Relaxed crystal structures

TmNiGa (Pnma), relaxed in r2SCAN:
{"group": "Pnma", "cell": {"a": 6.721, "b": 4.226, "c": 7.197}, "sites": [["Tm", "4c", 0.0169, 0.25, 0.1968], ["Ni", "4c", 0.2901, 0.25, 0.9059], ["Ga", "4c", 0.178, 0.25, 0.5783]]}

TmNiSn (Pnma), relaxed in r2SCAN:
{"group": "Pnma", "cell": {"a": 6.994, "b": 4.41, "c": 7.577}, "sites": [["Tm", "4c", 0.0133, 0.25, 0.2027], ["Ni", "4c", 0.2981, 0.25, 0.9156], ["Sn", "4c", 0.1906, 0.25, 0.5872]]}
